Relaxed surfaces of GdCuO3 (R-3c)

Miller indices refer to the conventional cell with roughly a = 5.5 Å, c = 12.7 Å. A slab's termination, or an adsorbate's site, needn't be the most stable one. Unless it was free, the lattice is the bulk crystal's, which may come from another functional.

A (10-14) slab (6 Cu, 6 Gd and 18 O atoms), relaxed in r2SCAN:
30
Lattice="5.4412 0 0 0 7.5723 0 0 0 22.8462" pbc="T T F"
O 4.469 3.631 7.841
O 0.972 7.416 7.841
Cu 2.844 3.738 8.683
Cu 2.597 7.524 8.683
Gd 0.06 1.897 8.84
Gd 5.381 5.682 8.841
O 2.359 1.824 8.873
O 3.082 5.611 8.873
O 4.192 0.164 9.604
O 1.249 3.949 9.604
O 3.915 3.32 10.478
O 1.527 7.107 10.479
O 0.383 1.647 11.425
Gd 2.722 1.645 11.425
Cu 0 3.54 11.425
Gd 2.72 5.432 11.425
O 5.059 5.433 11.423
Cu 0.001 7.326 11.426
O 1.525 3.759 12.373
O 3.917 7.545 12.373
O 4.194 3.131 13.247
O 1.25 6.916 13.248
Gd 0.061 1.397 14.01
O 2.36 1.469 13.977
Gd 5.382 5.182 14.011
O 3.083 5.255 13.978
Cu 2.598 3.342 14.167
Cu 2.846 7.128 14.168
O 0.973 3.449 15.01
O 4.47 7.236 15.01

A (10-14) slab with OH added as an adsorbate (6 Cu, 6 Gd, 1 H and 19 O atoms, net moment 0.9 μB), relaxed in r2SCAN with the first 18 atoms held:
32
Lattice="5.4412 0 0 0 7.5723 0 0 0 22.8462" pbc="T T F"
O 4.469 3.631 6.591
O 0.972 7.416 6.591
Cu 2.844 3.738 7.433
Cu 2.597 7.524 7.433
O 2.359 1.824 7.623
Gd 0.06 1.897 7.59
O 3.082 5.611 7.623
Gd 5.381 5.682 7.591
O 4.192 0.164 8.354
O 1.249 3.949 8.354
O 3.915 3.32 9.228
O 1.527 7.107 9.229
O 0.383 1.647 10.175
Gd 2.722 1.645 10.175
Cu 0 3.54 10.175
Gd 2.72 5.432 10.175
O 5.059 5.433 10.173
Cu 0.001 7.326 10.176
O 1.592 3.712 11.142
O 3.898 7.545 11.103
O 4.161 3.186 11.772
O 1.073 6.946 12.049
O 2.246 1.441 12.625
O 2.995 5.37 12.601
Cu 2.565 3.383 12.817
Gd 5.338 1.503 12.862
Gd 5.227 5.216 12.867
Cu 2.712 7.181 12.863
O 0.972 3.487 13.737
O 4.314 7.272 13.777
O 3.832 3.183 14.225
H 3.317 3.097 15.036

A (10-14) slab with OH added as an adsorbate (6 Cu, 6 Gd, 1 H and 19 O atoms, net moment 0.3 μB), relaxed in r2SCAN with the first 18 atoms held:
32
Lattice="5.4412 0 0 0 7.5723 0 0 0 22.8462" pbc="T T F"
O 4.469 3.631 6.591
O 0.972 7.416 6.591
Cu 2.844 3.738 7.433
Cu 2.597 7.524 7.433
O 2.359 1.824 7.623
Gd 0.06 1.897 7.59
O 3.082 5.611 7.623
Gd 5.381 5.682 7.591
O 4.192 0.164 8.354
O 1.249 3.949 8.354
O 3.915 3.32 9.228
O 1.527 7.107 9.229
O 0.383 1.647 10.175
Gd 2.722 1.645 10.175
Cu 0 3.54 10.175
Gd 2.72 5.432 10.175
O 5.059 5.433 10.173
Cu 0.001 7.326 10.176
O 1.502 3.782 11.167
O 3.936 7.557 11.189
O 4.17 3.199 11.977
O 1.14 6.958 12.062
Gd 0.086 1.524 12.675
O 2.357 1.499 12.733
Gd 5.407 5.081 12.69
O 3.074 5.324 12.881
Cu 2.604 3.382 12.978
Cu 2.712 7.188 12.987
O 0.927 3.432 13.795
O 4.201 0.106 14.119
O 5.038 6.61 14.663
H 4.542 6.356 15.452

A (10-14) slab (6 Cu, 6 Gd and 18 O atoms), relaxed in HSE06+D4 with the first 18 atoms held:
30
Lattice="5.4412 0 0 0 7.5723 0 0 0 22.8462" pbc="T T F"
O 4.469 3.631 6.591
O 0.972 7.416 6.591
Cu 2.844 3.738 7.433
Cu 2.597 7.524 7.433
O 2.359 1.824 7.623
Gd 0.06 1.897 7.59
O 3.082 5.611 7.623
Gd 5.381 5.682 7.591
O 4.192 0.164 8.354
O 1.249 3.949 8.354
O 3.915 3.32 9.228
O 1.527 7.107 9.229
O 0.383 1.647 10.175
Gd 2.722 1.645 10.175
Cu 0 3.54 10.175
Gd 2.72 5.432 10.175
O 5.059 5.433 10.173
Cu 0.001 7.326 10.176
O 1.495 3.777 11.103
O 3.947 7.563 11.102
O 4.184 3.072 12.064
O 1.259 6.857 12.065
O 2.338 1.432 12.723
O 3.105 5.218 12.724
Gd 0.047 1.339 12.769
Gd 5.396 5.125 12.769
Cu 2.603 3.273 12.947
Cu 2.84 7.059 12.948
O 0.999 3.394 13.767
O 4.444 7.181 13.766

A (10-14) slab with OH added as an adsorbate (6 Cu, 6 Gd, 1 H and 19 O atoms, net moment 1 μB), relaxed in HSE06+D4 with the first 18 atoms held:
32
Lattice="5.4412 0 0 0 7.5723 0 0 0 22.8462" pbc="T T F"
O 4.469 3.631 6.591
O 0.972 7.416 6.591
Cu 2.844 3.738 7.433
Cu 2.597 7.524 7.433
O 2.359 1.824 7.623
Gd 0.06 1.897 7.59
O 3.082 5.611 7.623
Gd 5.381 5.682 7.591
O 4.192 0.164 8.354
O 1.249 3.949 8.354
O 3.915 3.32 9.228
O 1.527 7.107 9.229
O 0.383 1.647 10.175
Gd 2.722 1.645 10.175
Cu 0 3.54 10.175
Gd 2.72 5.432 10.175
O 5.059 5.433 10.173
Cu 0.001 7.326 10.176
O 1.484 3.799 11.113
O 3.93 7.541 11.131
O 4.231 3.14 12.017
O 1.092 6.955 12.106
Gd 0.137 1.489 12.71
O 2.372 1.555 12.669
Gd 5.436 5.068 12.697
Cu 2.669 3.363 12.945
O 3.124 5.229 12.851
Cu 2.742 7.161 12.978
O 1.034 3.433 13.775
O 4.268 0.084 14.128
O 5.062 6.591 14.676
H 4.572 6.354 15.47
